Relaxed structures from a DFT study of N2H4 adsorbed on Ru(0001) precovered with 5.9 O per nm²

They can include metastable forms and reference structures, such as a clean host or a free molecule. Learned potentials proposed many of the starting structures, and made any amorphous part.

A slab (H4N2O6Ru64), relaxed in rev-vdW-DF2 with the first 32 atoms held:
76
Lattice="10.8425 0 0 -5.4212 9.3898 0 0 0 22.5" pbc="T T F"
Ru 0 1.565 6
Ru 2.711 1.565 6
Ru 5.421 1.565 6
Ru 8.132 1.565 6
Ru -1.355 3.912 6
Ru 1.355 3.912 6
Ru 4.066 3.912 6
Ru 6.777 3.912 6
Ru -2.711 6.26 6
Ru 0 6.26 6
Ru 2.711 6.26 6
Ru 5.421 6.26 6
Ru -4.066 8.607 6
Ru -1.355 8.607 6
Ru 1.355 8.607 6
Ru 4.066 8.607 6
Ru 1.355 0.783 8.138
Ru 4.066 0.783 8.138
Ru 6.777 0.783 8.138
Ru 9.487 0.783 8.138
Ru 0 3.13 8.138
Ru 2.711 3.13 8.138
Ru 5.421 3.13 8.138
Ru 8.132 3.13 8.138
Ru -1.355 5.477 8.138
Ru 1.355 5.477 8.138
Ru 4.066 5.477 8.138
Ru 6.777 5.477 8.138
Ru -2.711 7.825 8.138
Ru 0 7.825 8.138
Ru 2.711 7.825 8.138
Ru 5.421 7.825 8.138
Ru -1.358 3.906 10.248
Ru 1.357 8.601 10.248
Ru 0.013 1.577 10.275
Ru 2.696 1.576 10.291
Ru 5.433 1.589 10.306
Ru 8.12 1.592 10.288
Ru 1.361 3.897 10.282
Ru 4.078 3.9 10.25
Ru 6.781 3.893 10.257
Ru -2.699 6.28 10.301
Ru -0.008 6.283 10.287
Ru 2.721 6.278 10.279
Ru 5.407 6.273 10.291
Ru -4.053 8.595 10.251
Ru -1.352 8.588 10.255
Ru 4.071 8.585 10.285
Ru 9.476 0.805 12.297
Ru 4.07 0.823 12.37
Ru 6.806 0.836 12.369
Ru 1.323 0.873 12.383
Ru 0.077 3.084 12.371
Ru 2.639 3.077 12.38
Ru -1.333 5.521 12.36
Ru 1.344 5.491 12.356
Ru 6.782 5.52 12.366
Ru 4.044 5.567 12.376
Ru -2.687 7.772 12.447
Ru -0.043 7.804 12.425
Ru 2.804 7.798 12.379
Ru 5.343 7.776 12.388
Ru 5.435 3.079 12.456
Ru 8.108 3.091 12.456
O -1.241 3.938 13.591
O 3.956 3.961 13.581
O -4.162 8.644 13.559
O 1.455 8.627 13.573
O 6.772 4.013 13.652
O -1.361 8.709 13.666
N 1.323 5.322 14.549
H 0.749 4.495 14.761
H 2.278 5.081 14.845
H 1.299 7.24 15.138
H -0.144 6.487 15.243
N 0.856 6.365 15.444

A slab (H4N2O6Ru64), relaxed in rev-vdW-DF2 with the first 32 atoms held:
76
Lattice="10.8425 0 0 -5.4212 9.3898 0 0 0 22.5" pbc="T T F"
Ru 0 1.565 6
Ru 2.711 1.565 6
Ru 5.421 1.565 6
Ru 8.132 1.565 6
Ru -1.355 3.912 6
Ru 1.355 3.912 6
Ru 4.066 3.912 6
Ru 6.777 3.912 6
Ru -2.711 6.26 6
Ru 0 6.26 6
Ru 2.711 6.26 6
Ru 5.421 6.26 6
Ru -4.066 8.607 6
Ru -1.355 8.607 6
Ru 1.355 8.607 6
Ru 4.066 8.607 6
Ru 1.355 0.783 8.138
Ru 4.066 0.783 8.138
Ru 6.777 0.783 8.138
Ru 9.487 0.783 8.138
Ru 0 3.13 8.138
Ru 2.711 3.13 8.138
Ru 5.421 3.13 8.138
Ru 8.132 3.13 8.138
Ru -1.355 5.477 8.138
Ru 1.355 5.477 8.138
Ru 4.066 5.477 8.138
Ru 6.777 5.477 8.138
Ru -2.711 7.825 8.138
Ru 0 7.825 8.138
Ru 2.711 7.825 8.138
Ru 5.421 7.825 8.138
Ru 4.067 3.906 10.248
Ru -4.067 8.598 10.248
Ru 0.008 1.587 10.296
Ru 2.706 1.587 10.286
Ru 5.434 1.58 10.279
Ru 8.116 1.578 10.291
Ru -1.343 3.901 10.25
Ru 1.358 3.894 10.255
Ru 6.783 3.893 10.286
Ru -2.699 6.276 10.278
Ru -0.015 6.272 10.292
Ru 2.725 6.279 10.306
Ru 5.41 6.286 10.29
Ru -1.349 8.591 10.283
Ru 1.368 8.595 10.251
Ru 4.071 8.587 10.256
Ru 1.369 0.828 12.349
Ru 6.767 5.502 12.3
Ru 4.052 0.803 12.358
Ru 9.492 0.826 12.365
Ru 6.757 0.872 12.379
Ru 0.021 3.08 12.444
Ru 2.664 3.109 12.423
Ru 5.513 3.102 12.377
Ru 8.052 3.083 12.388
Ru 1.359 5.522 12.371
Ru 4.097 5.521 12.374
Ru -1.389 5.569 12.384
Ru -2.631 7.787 12.38
Ru -0.072 7.772 12.381
Ru 2.735 7.77 12.45
Ru 5.399 7.786 12.456
O 4.157 3.907 13.579
O -1.453 3.95 13.559
O -3.956 8.642 13.59
O 1.27 8.649 13.572
O 1.346 4.019 13.66
O 4.064 8.709 13.652
N 3.89 0.9 14.55
H 2.883 0.906 14.76
H 4.236 1.823 14.847
H -1.407 8.421 15.232
H 0.03 9.193 15.161
N -0.948 9.314 15.453

A slab (H4N2O6Ru64), relaxed in rev-vdW-DF2 with the first 32 atoms held:
76
Lattice="10.8425 0 0 -5.4212 9.3898 0 0 0 22.5" pbc="T T F"
Ru 0 1.565 6
Ru 2.711 1.565 6
Ru 5.421 1.565 6
Ru 8.132 1.565 6
Ru -1.355 3.912 6
Ru 1.355 3.912 6
Ru 4.066 3.912 6
Ru 6.777 3.912 6
Ru -2.711 6.26 6
Ru 0 6.26 6
Ru 2.711 6.26 6
Ru 5.421 6.26 6
Ru -4.066 8.607 6
Ru -1.355 8.607 6
Ru 1.355 8.607 6
Ru 4.066 8.607 6
Ru 1.355 0.783 8.138
Ru 4.066 0.783 8.138
Ru 6.777 0.783 8.138
Ru 9.487 0.783 8.138
Ru 0 3.13 8.138
Ru 2.711 3.13 8.138
Ru 5.421 3.13 8.138
Ru 8.132 3.13 8.138
Ru -1.355 5.477 8.138
Ru 1.355 5.477 8.138
Ru 4.066 5.477 8.138
Ru 6.777 5.477 8.138
Ru -2.711 7.825 8.138
Ru 0 7.825 8.138
Ru 2.711 7.825 8.138
Ru 5.421 7.825 8.138
Ru -1.356 3.905 10.243
Ru 6.786 3.901 10.249
Ru 0.007 1.57 10.269
Ru 2.716 1.566 10.282
Ru 5.416 1.582 10.29
Ru 8.126 1.59 10.301
Ru 1.354 3.897 10.262
Ru 4.079 3.898 10.278
Ru -2.707 6.278 10.307
Ru 0.001 6.278 10.293
Ru 2.716 6.281 10.265
Ru 5.423 6.274 10.284
Ru -4.06 8.597 10.26
Ru -1.349 8.597 10.265
Ru 1.358 8.594 10.258
Ru 4.07 8.59 10.257
Ru 0.008 3.077 12.342
Ru 1.392 5.465 12.337
Ru 4.064 5.508 12.293
Ru 6.782 0.828 12.369
Ru 9.479 0.819 12.355
Ru 1.34 0.876 12.377
Ru 4.077 0.882 12.394
Ru 2.71 3.144 12.38
Ru 5.369 3.093 12.393
Ru 8.161 3.09 12.449
Ru -1.327 5.516 12.37
Ru 6.751 5.53 12.373
Ru -0.007 7.794 12.437
Ru 2.721 7.791 12.43
Ru 5.436 7.787 12.443
Ru -2.704 7.785 12.451
O 6.703 3.953 13.595
O -4.053 8.698 13.614
O -1.354 8.699 13.62
O 1.361 8.655 13.618
O 4.078 8.668 13.623
O -1.226 3.981 13.659
N 2.394 3.746 14.5
N 1.486 4.905 14.453
H 0.533 4.577 14.687
H 3.301 4.058 14.872
H 2.01 3.015 15.115
H 1.782 5.625 15.125

A slab (H4N2O6Ru64), relaxed in rev-vdW-DF2 with the first 32 atoms held:
76
Lattice="10.8425 0 0 -5.4212 9.3898 0 0 0 22.5" pbc="T T F"
Ru 0 1.565 6
Ru 2.711 1.565 6
Ru 5.421 1.565 6
Ru 8.132 1.565 6
Ru -1.355 3.912 6
Ru 1.355 3.912 6
Ru 4.066 3.912 6
Ru 6.777 3.912 6
Ru -2.711 6.26 6
Ru 0 6.26 6
Ru 2.711 6.26 6
Ru 5.421 6.26 6
Ru -4.066 8.607 6
Ru -1.355 8.607 6
Ru 1.355 8.607 6
Ru 4.066 8.607 6
Ru 1.355 0.783 8.138
Ru 4.066 0.783 8.138
Ru 6.777 0.783 8.138
Ru 9.487 0.783 8.138
Ru 0 3.13 8.138
Ru 2.711 3.13 8.138
Ru 5.421 3.13 8.138
Ru 8.132 3.13 8.138
Ru -1.355 5.477 8.138
Ru 1.355 5.477 8.138
Ru 4.066 5.477 8.138
Ru 6.777 5.477 8.138
Ru -2.711 7.825 8.138
Ru 0 7.825 8.138
Ru 2.711 7.825 8.138
Ru 5.421 7.825 8.138
Ru 0.001 1.558 10.248
Ru 2.709 6.251 10.248
Ru 2.717 1.545 10.286
Ru 8.134 1.546 10.255
Ru 5.433 1.554 10.25
Ru -1.341 3.932 10.306
Ru 1.344 3.938 10.29
Ru 4.078 3.928 10.278
Ru 6.761 3.925 10.291
Ru -2.698 6.247 10.251
Ru 0.006 6.24 10.256
Ru 5.427 6.243 10.283
Ru -4.054 8.622 10.279
Ru -1.371 8.621 10.29
Ru 1.363 8.629 10.296
Ru 4.061 8.63 10.286
Ru 2.701 3.154 12.3
Ru 2.725 7.871 12.349
Ru 3.986 0.736 12.388
Ru 6.797 0.732 12.444
Ru 1.447 0.755 12.377
Ru 9.441 0.762 12.423
Ru 0.031 3.173 12.374
Ru 5.388 3.222 12.384
Ru 8.136 3.174 12.371
Ru 4.146 5.44 12.381
Ru 6.704 5.425 12.38
Ru 5.407 7.846 12.359
Ru -2.73 7.914 12.379
Ru 0.005 7.867 12.365
Ru -1.331 5.422 12.45
Ru 1.332 5.438 12.456
O 0.091 1.559 13.579
O 5.324 1.603 13.56
O -2.796 6.301 13.571
O 2.82 6.294 13.59
O 8.123 1.671 13.66
O -0.001 6.362 13.653
N 5.248 7.944 14.552
H 4.242 7.945 14.764
H 5.591 8.868 14.847
H 5.38 6.077 15.24
H 6.815 6.852 15.156
N 5.838 6.973 15.455

A slab (H4N2O6Ru64), relaxed in rev-vdW-DF2 with the first 32 atoms held:
76
Lattice="10.8425 0 0 -5.4212 9.3898 0 0 0 22.5" pbc="T T F"
Ru 0 1.565 6
Ru 2.711 1.565 6
Ru 5.421 1.565 6
Ru 8.132 1.565 6
Ru -1.355 3.912 6
Ru 1.355 3.912 6
Ru 4.066 3.912 6
Ru 6.777 3.912 6
Ru -2.711 6.26 6
Ru 0 6.26 6
Ru 2.711 6.26 6
Ru 5.421 6.26 6
Ru -4.066 8.607 6
Ru -1.355 8.607 6
Ru 1.355 8.607 6
Ru 4.066 8.607 6
Ru 1.355 0.783 8.138
Ru 4.066 0.783 8.138
Ru 6.777 0.783 8.138
Ru 9.487 0.783 8.138
Ru 0 3.13 8.138
Ru 2.711 3.13 8.138
Ru 5.421 3.13 8.138
Ru 8.132 3.13 8.138
Ru -1.355 5.477 8.138
Ru 1.355 5.477 8.138
Ru 4.066 5.477 8.138
Ru 6.777 5.477 8.138
Ru -2.711 7.825 8.138
Ru 0 7.825 8.138
Ru 2.711 7.825 8.138
Ru 5.421 7.825 8.138
Ru -0.002 1.561 10.242
Ru 2.712 6.254 10.25
Ru 2.727 1.545 10.271
Ru 5.426 1.547 10.271
Ru 8.143 1.547 10.25
Ru -1.339 3.937 10.299
Ru 1.349 3.941 10.287
Ru 4.082 3.929 10.277
Ru 6.771 3.926 10.284
Ru 0.004 6.247 10.265
Ru 5.423 6.232 10.282
Ru -2.697 6.256 10.255
Ru -4.047 8.607 10.25
Ru -1.36 8.628 10.307
Ru 1.368 8.625 10.303
Ru 4.055 8.63 10.278
Ru 1.369 0.737 12.312
Ru 2.701 3.134 12.328
Ru 5.411 7.842 12.285
Ru 6.845 0.726 12.438
Ru 0.025 3.178 12.359
Ru 5.427 3.236 12.366
Ru 8.148 3.171 12.361
Ru -1.334 5.433 12.45
Ru 4.153 5.443 12.387
Ru 6.701 5.436 12.388
Ru 1.314 5.454 12.444
Ru -2.761 7.908 12.369
Ru 0.008 7.88 12.38
Ru 2.745 7.871 12.37
Ru 3.947 0.76 12.514
Ru 9.484 0.751 12.459
O 5.456 1.644 13.545
O 0.128 1.61 13.633
O -2.805 6.302 13.57
O 2.804 6.27 13.58
O 8.158 1.665 13.664
O -0.01 6.381 13.668
N 2.659 2.633 14.468
N 3.214 1.275 14.586
H 1.664 2.6 14.739
H 2.526 0.66 15.037
H 4.087 1.31 15.129
H 3.168 3.276 15.087
